Relaxed structures: In2MoO6

One point defect at a time was put into In2MoO6: O vacancy; Mo-on-In antisite. The perfect cell has 27 atoms. Its lattice was held, and the atoms relaxed.

In2MoO6 (P-31m), relaxed in PBEsol (Quantum ESPRESSO):
{"group": "P-31m", "cell": {"a": 5.254, "c": 4.42}, "sites": [["In", "2d", "1/3", "2/3", 0.5], ["Mo", "1a", 0, 0, 0], ["O", "6k", 0, 0.3046, 0.2414]]}

A neutral O vacancy in In2MoO6 (P-31m), 27-atom cell, relaxed in PBEsol (Quantum ESPRESSO):
26
Lattice="2.6269 -4.55 -4.42 -5.2539 0 -4.42 2.6269 4.55 -4.42" pbc="T T T"
O 0.818 -1.364 -9.919
O -1.623 0 -9.91
O 3.582 0 -9.851
O 0.818 1.364 -9.919
O -1.741 -3.222 -9.749
O -1.741 3.222 -9.749
Mo 0.13 0 -8.884
Mo 5.011 0 -8.9
O -0.828 -1.352 -7.754
O -0.828 1.352 -7.754
O 1.607 0 -7.733
In -0.129 -3.211 -7.22
In -0.129 3.211 -7.22
In -2.58 -1.487 -6.571
In -2.58 1.487 -6.571
In 2.621 -1.558 -6.512
In 2.621 1.558 -6.512
O 0.751 -1.373 -5.471
O 0.751 1.373 -5.471
O -1.664 0 -5.303
Mo 0.113 0 -4.461
O 1.876 -3.17 -3.294
O -0.728 -1.427 -3.271
O 1.631 0 -3.3
O -0.728 1.427 -3.271
O 1.876 3.17 -3.294
